Relaxed surfaces of BiLuMn2Si2O10 (C2)

Miller indices refer to the conventional cell with roughly a = 6.5 Å, b = 9.2 Å, c = 6.8 Å, beta = 113.4°. A slab's termination, or an adsorbate's site, needn't be the most stable one. Unless it was free, the lattice is the bulk crystal's, which may come from another functional.

A (100) slab (4 Bi, 4 Lu, 8 Mn, 40 O and 8 Si atoms), relaxed in r2SCAN:
64
Lattice="6.7696 0 0 0 9.1673 0 0 0 26.3823" pbc="T T F"
O 5.46 1.12 7.841
O 2.725 8.625 7.763
O 1.256 2.421 8.245
O 3.453 3.784 8.437
O 0.077 5.169 8.429
O 4.65 6.597 8.385
Lu 3.423 1.393 8.636
Mn 1.71 4.301 8.742
Bi 0.111 7.411 8.717
Si 6.629 1.702 8.779
Mn 5.067 4.639 8.791
Si 3.392 7.593 8.807
O 2.224 6.549 9.39
O 5.797 2.918 9.564
O 0.429 0.506 9.779
O 3.956 8.707 9.899
O 1.493 4.251 10.737
O 4.722 5.065 10.746
O 3.214 2.184 10.925
O 6.621 7.016 10.856
Mn 0.329 0.026 11.673
Mn 3.658 0.047 11.738
Si 2.103 3.104 11.726
Si 5.471 6.147 11.682
O 1.995 8.408 11.673
O 5.386 0.751 11.752
Bi 5.362 2.944 11.769
Lu 2.094 6.202 11.767
O 4.234 7.063 12.221
O 0.941 2.143 12.365
O 2.84 4.077 12.838
O 6.378 5.423 12.839
O 3.339 0.839 13.554
O 0.107 8.66 13.555
O 2.008 6.727 14.027
O 5.483 2.479 14.172
Lu 0.853 1.618 14.625
O 4.332 5.335 14.641
Bi 4.355 7.527 14.623
Si 4.247 1.563 14.711
O 0.952 3.824 14.721
Mn 2.619 4.61 14.72
Mn 6.059 4.63 14.655
Si 0.845 7.687 14.666
O 3.096 2.432 15.537
O 6.504 6.767 15.468
O 4.995 0.48 15.646
O 1.454 8.834 15.655
O 5.761 4.123 16.494
O 2.519 5.088 16.615
O 3.921 7.501 16.828
O 0.723 1.965 17.003
Mn 4.65 0.054 17.601
Si 6.325 3.008 17.586
Si 3.089 6.285 17.614
Bi 2.836 2.827 17.676
Mn 1.238 8.885 17.651
Lu 6.294 5.976 17.756
O 2.871 0.585 17.963
O 5.067 2.013 18.008
O 6.264 8.367 17.956
O 1.691 7.004 18.148
O 0.223 4.041 18.63
O 4.258 5.704 18.552
